Crystal record: Ba4Au2S4BrCl (P2/m)

This crystal was modelled from Ba2AuO2Br (R-3m; itself a constructed crystal) by replacing O by S, then replacing 50% of the Br by Cl in an ordered pattern.

Method
GPAW relaxed the cell in PBEsol, with GPAW's PBE PAW data sets, plane waves to 550 eV, Gaussian smearing of 0.02 eV. That geometry also served for G0W0@PBE (VASP).

Computing times, on virtual CPUs of a shared Intel Xeon server
Method | k-points | One run
PBEsol (GPAW) | 5×3×3 | 5.2 min on 2 CPUs
B3PW91 (VASP) | 3×2×2 | not given
HSE06 (VASP) | 3×2×2 | not given
G0W0@PBE (VASP) | 4×2×2 | not given
evGW0@r2SCAN (VASP) | 2×2×2 | not given
One run is the wall time to compute the 12-atom cell from scratch, at fixed geometry with those k-points, plus any analysis of its bands, orbitals and charges, which differs between methods. Semilocal runs correct the energies, forces and stresses of B3PW91 (VASP) and HSE06 (VASP) for a coarse k-mesh, and a single run's time leaves them out.

The cell's proportions changed by 41% as it relaxed. A machine-learned potential finds that this structure, once disturbed, distorts and gains at least 42 meV per atom. The G0W0@PBE gap is rough, as its basis and k-mesh aren't fully converged. The formation energy's elemental references include the Br2 molecule and the S8 molecule.

Structure
The crystal is monoclinic (P2/m). Its primitive cell in fractional coordinates:
a, b, c = 5.223, 9.327, 9.396 Å; α, β, γ = 121.38°, 90°, 90°
S 0 0.9685 0.7408
S 0.5 0.4669 0.7401
S 0 0.0315 0.2592
S 0.5 0.5331 0.2599
Cl 0.5 0 0.5
Br 0 0.5 0.5
Ba 0 0.7379 0.3188
Ba 0.5 0.2328 0.3178
Ba 0 0.2621 0.6812
Ba 0.5 0.7672 0.6822
Au 0 0 0
Au 0.5 0.5 0

Properties
Method | Band gap (eV) | Formation energy (eV/atom) | Volume per atom (Å³) | Harmonic-mean electron mass (m_e)
PBEsol | 2.12 | −1.594 | 32.56 | 1.489
G0W0@PBE | 3.29 | n/a | n/a | n/a

In PBEsol the gap is indirect; the valence edge is mainly S p and Au d; the conduction edge is mainly Ba d, Au p and S p. The self-consistent evGW0@r2SCAN in the program VASP gives a band gap of 3.51 eV. Local-orbital LDA in the program SIESTA disagrees on the harmonic-mean electron mass, giving 0.578 m_e. GAM in the program VASP has no result, as its relaxation didn't settle in 14 steps. r2SCAN in the program VASP has no result, as it relaxes the crystal to another structure.